Relaxed structures: R-3 La4Ti3O12(0001) on R-3c LaAlO3(0001)

2 cells of La4Ti3O12(0001) on 2 of LaAlO3(0001), with [1-210] along [2-1-10]; the film is strained by −3.6% and −3.6% in the plane and +3.2% along its normal. The learned potential PET-MAD placed the film on the substrate, for up to three pairs of terminations. DFT then relaxed up to 6 Å on each side of the interface, with the rest of the substrate held and the rest of the film rigid, and the same atoms of each slab alone.

The interface (18 Al, 42 La, 126 O and 18 Ti atoms), relaxed in r2SCAN+rVV10:
204
Lattice="-2.6748 4.6329 0 -8.0244 -4.6329 0 0 0 60.48" pbc="T T F"
O -5.95 2.6 6.73
La -5.327 -2.929 6.991
O -6.594 -0.942 7.154
O -9.304 -0.268 7.293
Al -8.057 -1.295 8.171
Al -5.385 3.041 8.268
O -6.782 -2.535 9.129
La -10.658 -0.005 9.148
O -2.523 -0.035 9.066
O -4.114 2.171 9.124
O -9.333 -2.216 9.154
O -4.148 -2.184 9.191
La -5.385 -0.006 9.234
O -7.773 -0.012 9.403
Al -2.652 1.532 10.122
Al -5.378 -3.07 10.314
O -5.556 -1.486 11.316
O -3.944 0.643 11.306
O -1.303 0.866 11.346
O -2.798 3.088 11.307
La -8.071 -1.582 11.364
La -2.634 -1.514 11.405
O -9.307 0.681 11.391
O -6.605 1.007 11.419
Al -5.362 0.017 12.437
Al 0 0.002 12.428
O -7.874 -3.089 13.526
La -5.35 -3.089 13.526
O -9.437 -0.902 13.526
O -4.087 -0.902 13.526
O -6.762 -0.642 13.526
O -1.413 -0.642 13.526
O -5.199 1.544 13.526
La -2.675 1.544 13.526
Al -8.024 -1.544 14.615
Al -2.675 -1.544 14.615
O -6.612 -2.186 15.704
O -8.175 0 15.704
La -5.35 0 15.704
O -2.825 0 15.704
La 0 0 15.704
O -6.612 2.186 15.704
O -1.262 2.186 15.704
O -3.937 2.447 15.704
Al -5.35 -3.089 16.793
Al -2.675 1.544 16.793
O -6.762 -3.73 17.881
La -8.024 -1.544 17.881
O -5.199 -1.544 17.881
La -2.675 -1.544 17.881
O -6.762 0.642 17.881
O -1.413 0.642 17.881
O -4.087 0.902 17.881
O -2.524 3.089 17.881
Al -5.35 0 18.97
Al 0 0 18.97
O -8.175 -3.089 20.059
La -5.35 -3.089 20.059
O -6.612 -0.902 20.059
O -9.287 -0.642 20.059
O -3.937 -0.642 20.059
O -5.5 1.544 20.059
La -2.675 1.544 20.059
O -3.937 3.73 20.059
Al -5.331 3.077 21.145
Al -8.016 -1.55 21.169
La -7.988 -4.604 22.227
O -6.709 -2.445 22.211
O -9.415 -2.2 22.233
La -5.371 -0.019 22.186
O -2.48 -0.037 22.243
O -4.081 2.127 22.186
O -4.056 -2.177 22.308
O -7.858 -0.012 22.305
Al -2.648 1.519 23.324
Al -5.36 -3.085 23.458
La -2.627 -1.499 24.327
O -3.922 0.597 24.326
O -2.925 3.069 24.272
O -9.372 0.665 24.412
O -1.227 0.894 24.399
La -8.078 -1.595 24.47
O -5.576 -1.507 24.467
O -6.577 0.98 24.523
Al -5.306 0.028 25.267
Al -2.598 4.41 25.396
O -9.335 -1.147 26.391
O -1.08 -0.311 26.725
O -4.713 0.154 26.85
La -2.593 1.36 27.234
La -10.049 -0.118 28.63
O -8.935 -2.89 28.987
La -5.3 -0.374 29.039
O -6.234 1.892 29.037
O -7.738 -0.339 29.077
O -3.463 2.61 29.142
O -2.9 -0.072 29.192
O -6.296 -2.603 29.344
Ti -5.119 2.912 29.944
Ti -7.824 -1.869 30.065
O -9.4 -1.002 31.015
La -2.469 1.359 31.148
O -4.888 1.242 31.221
O -3.957 -1.302 31.315
La -7.779 1.244 31.285
O -6.628 -0.863 31.44
O -7.82 -3.189 31.548
O -4.05 3.829 31.531
Ti -10.509 -0.245 32.441
Ti -5.087 -0.263 32.459
O -8.885 0.31 33.443
O -2.491 2.724 33.438
O -3.568 0.337 33.484
O -5.314 -1.776 33.609
O -6.256 0.77 33.581
La -7.778 -1.834 33.731
La -5.071 2.85 33.691
O -0.825 0.581 33.808
Ti -7.773 1.277 34.889
Ti -2.424 1.277 34.889
O -6.627 -2.823 35.764
O -9.217 -2.293 35.758
O -7.482 -0.316 35.763
O -2.132 -0.316 35.763
O -3.952 1.81 35.764
O -6.543 2.34 35.758
La -10.449 -0.267 36.077
La -5.099 -0.267 36.077
La -7.775 -1.811 37.805
La -5.1 2.822 37.805
O -5.392 -1.762 38.121
O -9.008 0.215 38.125
O -3.658 0.215 38.125
O -6.249 0.747 38.12
O -0.899 0.747 38.12
O -2.717 2.871 38.121
Ti -7.777 1.277 38.996
Ti -2.427 1.277 38.996
La -10.45 -0.267 40.187
La -5.1 -0.267 40.187
O -6.564 -2.811 40.317
O -9.253 -2.365 40.324
O -7.516 -0.256 40.321
O -2.167 -0.256 40.321
O -3.89 1.822 40.317
O -6.578 2.268 40.324
Ti -7.775 -1.812 41.429
Ti -5.1 2.821 41.429
O -8.031 -3.364 42.538
O -6.3 -1.26 42.536
O -8.989 -0.809 42.541
O -3.64 -0.809 42.541
O -5.356 1.269 42.538
O -3.625 3.373 42.536
La -7.774 1.278 42.668
La -2.424 1.278 42.668
Ti -10.448 -0.267 43.863
Ti -5.098 -0.267 43.863
O -4.807 -1.86 44.736
O -6.627 0.265 44.737
O -1.278 0.265 44.737
O -9.217 0.795 44.731
O -3.868 0.795 44.731
O -2.132 2.772 44.736
La -7.774 -1.811 45.05
La -5.099 2.822 45.05
La -7.775 1.278 46.778
La -2.425 1.278 46.778
O -8.067 -3.306 47.095
O -6.333 -1.33 47.099
O -8.924 -0.797 47.093
O -3.574 -0.797 47.093
O -5.392 1.327 47.095
O -3.658 3.303 47.099
Ti -10.452 -0.267 47.97
Ti -5.102 -0.267 47.97
La -7.775 -1.811 49.16
La -5.1 2.822 49.16
O -4.838 -1.798 49.288
O -6.568 0.279 49.276
O -1.218 0.279 49.276
O -9.255 0.731 49.287
O -3.905 0.731 49.287
O -2.163 2.835 49.288
Ti -7.775 1.276 50.373
Ti -2.426 1.276 50.373
O -8.984 -2.836 51.517
O -6.287 -2.35 51.519
O -8.052 -0.263 51.507
O -2.703 -0.263 51.507
O -6.309 1.797 51.517
O -3.612 2.283 51.519
La -10.448 -0.267 51.687
La -5.098 -0.267 51.687
Ti -7.774 -1.81 52.861
Ti -5.1 2.822 52.861
O -7.391 -3.38 53.693
O -9.33 -1.357 53.685
O -3.98 -1.357 53.685
O -6.61 -0.69 53.689
O -1.26 -0.691 53.689
O -4.716 1.253 53.693
La -7.774 1.283 53.783
La -2.424 1.283 53.783

The strained slab of R-3 La4Ti3O12(0001) alone (24 La, 72 O and 18 Ti atoms), relaxed in r2SCAN+rVV10:
114
Lattice="-2.6748 4.6329 0 -8.0244 -4.6329 0 0 0 38.4" pbc="T T F"
O -7.811 -0.523 6.704
La -10.146 -0.201 6.697
La -5.246 -0.335 7.048
O -8.879 -3.057 7.111
O -6.205 1.753 7.059
O -3.47 2.643 7.12
O -2.975 -0.166 7.157
O -6.238 -2.65 7.302
Ti -7.771 -1.866 7.935
Ti -5.098 2.906 7.912
O -9.345 -0.93 8.91
La -2.417 1.381 9.016
O -6.551 -0.763 9.213
O -4.806 1.273 9.242
O -3.92 -1.312 9.318
La -7.792 1.278 9.295
O -1.336 -0.766 9.45
O -7.741 -3.131 9.568
Ti -10.497 -0.216 10.395
Ti -5.058 -0.239 10.414
O -8.894 0.276 11.435
O -2.483 2.701 11.351
O -5.362 -1.808 11.508
O -3.597 0.298 11.508
O -6.275 0.758 11.516
La -5.048 2.853 11.619
La -7.789 -1.83 11.698
O -0.829 0.561 11.76
Ti -7.768 1.288 12.845
Ti -2.419 1.288 12.845
O -6.622 -2.813 13.719
O -9.212 -2.283 13.713
O -7.477 -0.306 13.718
O -2.127 -0.306 13.718
O -3.947 1.82 13.719
O -6.537 2.35 13.713
La -10.444 -0.256 14.032
La -5.094 -0.256 14.032
La -7.77 -1.8 15.76
La -5.095 2.832 15.76
O -5.387 -1.751 16.077
O -9.002 0.225 16.08
O -3.653 0.225 16.08
O -6.244 0.757 16.075
O -0.894 0.757 16.075
O -2.712 2.881 16.077
Ti -7.772 1.288 16.951
Ti -2.422 1.288 16.951
La -10.444 -0.257 18.142
La -5.095 -0.257 18.142
O -6.559 -2.801 18.272
O -9.248 -2.355 18.279
O -7.511 -0.246 18.276
O -2.161 -0.246 18.276
O -3.885 1.832 18.272
O -6.573 2.278 18.279
Ti -7.77 -1.802 19.385
Ti -5.095 2.831 19.385
O -8.026 -3.354 20.493
O -6.295 -1.25 20.492
O -8.984 -0.799 20.496
O -3.635 -0.799 20.496
O -5.351 1.279 20.493
O -3.62 3.383 20.492
La -7.769 1.288 20.624
La -2.419 1.288 20.624
Ti -10.443 -0.257 21.818
Ti -5.093 -0.257 21.818
O -4.802 -1.85 22.691
O -6.622 0.275 22.692
O -1.273 0.275 22.692
O -9.212 0.805 22.687
O -3.863 0.805 22.687
O -2.127 2.783 22.691
La -7.769 -1.801 23.005
La -5.094 2.832 23.005
La -7.77 1.288 24.734
La -2.42 1.288 24.734
O -8.919 -0.787 25.049
O -3.569 -0.787 25.049
O -8.062 -3.296 25.05
O -6.328 -1.32 25.054
O -5.387 1.337 25.05
O -3.653 3.313 25.054
Ti -10.447 -0.257 25.925
Ti -5.097 -0.257 25.925
La -7.77 -1.801 27.116
La -5.095 2.832 27.116
O -4.833 -1.788 27.244
O -6.563 0.289 27.231
O -1.213 0.289 27.231
O -9.25 0.741 27.242
O -3.9 0.741 27.242
O -2.158 2.845 27.244
Ti -7.77 1.286 28.328
Ti -2.421 1.286 28.328
O -8.979 -2.826 29.473
O -6.282 -2.34 29.474
O -8.047 -0.253 29.462
O -2.697 -0.253 29.462
O -6.304 1.807 29.473
O -3.607 2.293 29.474
La -10.443 -0.257 29.642
La -5.093 -0.257 29.642
Ti -7.769 -1.8 30.816
Ti -5.095 2.833 30.816
O -7.386 -3.369 31.648
O -9.325 -1.347 31.64
O -3.975 -1.347 31.64
O -6.605 -0.68 31.644
O -1.255 -0.68 31.644
O -4.711 1.264 31.648
La -7.769 1.293 31.738
La -2.419 1.293 31.738
